Relaxed structures: In0.125Al0.75Ga0.125N/AlN on AlN(0001)

Each layer is strained to the substrate's lattice, and an alloy is one quasirandom cell.

A superlattice of the two layers (Al43Ga2In3N48), relaxed in r2SCAN:
96
Lattice="6.204 0 0 -3.102 5.3728 0 0 0 30.3837" pbc="T T T"
N 0.002 1.656 0.629
N -1.669 4.554 0.629
N 1.673 4.554 0.625
N 3.103 1.795 0.712
Al 1.542 0.896 1.312
Al 4.666 0.895 1.308
Al 3.103 3.6 1.303
In 0.004 3.587 1.358
N 1.546 0.902 3.243
N 4.662 0.9 3.235
N 3.102 3.598 3.22
N 0.004 3.591 3.467
Al 3.107 1.806 3.833
Al -0.001 1.78 3.914
Al -1.573 4.492 3.898
Al 1.577 4.495 3.905
N 3.139 1.833 5.734
N -0.033 1.811 5.813
N -1.57 4.452 5.781
N 1.57 4.49 5.797
Ga 1.574 0.905 6.397
Al 4.634 0.9 6.388
Al 0 3.613 6.383
Al 3.101 3.589 6.417
N 1.648 0.825 8.319
N 4.552 0.824 8.254
N 3.101 3.617 8.334
N -0.002 3.728 8.295
Al 1.555 4.498 8.949
In -0.012 1.794 9.039
Ga 3.109 1.797 9.024
Al -1.557 4.488 8.964
N -1.668 4.553 10.868
N 1.672 4.559 10.859
N 3.105 1.79 11.036
N 0 1.661 11.141
Al 1.56 0.872 11.647
Al 3.102 3.605 11.58
Al 4.645 0.873 11.653
In 0.005 3.636 11.689
N 3.1 3.582 13.526
N 1.56 0.866 13.565
N 4.643 0.865 13.568
N 0 3.572 13.796
Al 0 1.747 14.203
Al 3.101 1.783 14.165
Al -1.574 4.471 14.232
Al 1.572 4.471 14.235
N -0.001 1.761 16.1
N 3.101 1.784 16.075
N -1.569 4.471 16.116
N 1.567 4.471 16.118
Al 1.552 0.887 16.702
Al 4.65 0.887 16.702
Al -0.001 3.566 16.673
Al 3.101 3.566 16.716
N 1.554 0.889 18.593
N 4.649 0.889 18.593
N -0.001 3.571 18.577
N 3.101 3.568 18.601
Al -0.001 1.784 19.185
Al 3.101 1.781 19.2
Al -1.549 4.467 19.185
Al 1.547 4.467 19.184
N -0.001 1.785 21.079
N 3.101 1.784 21.088
N -1.55 4.471 21.078
N 1.549 4.471 21.078
Al 1.549 0.888 21.679
Al 4.654 0.888 21.679
Al -0.001 3.576 21.678
Al 3.101 3.578 21.677
N 1.549 0.891 23.571
N 4.655 0.891 23.571
N 0 3.578 23.57
N 3.102 3.581 23.57
Al 0 1.789 24.17
Al 3.102 1.788 24.16
Al -1.55 4.473 24.169
Al 1.55 4.473 24.169
N 3.102 1.79 26.047
N 0 1.793 26.063
N -1.549 4.475 26.063
N 1.549 4.475 26.063
Al 1.556 0.898 26.651
Al 4.649 0.898 26.651
Al 0 3.581 26.672
Al 3.102 3.576 26.652
N 1.561 0.903 28.538
N 4.644 0.903 28.538
N 3.103 3.573 28.539
N 0.001 3.584 28.577
Al 0.001 1.773 29.138
Al -1.567 4.491 29.138
Al 1.569 4.49 29.136
Al 3.103 1.793 29.167
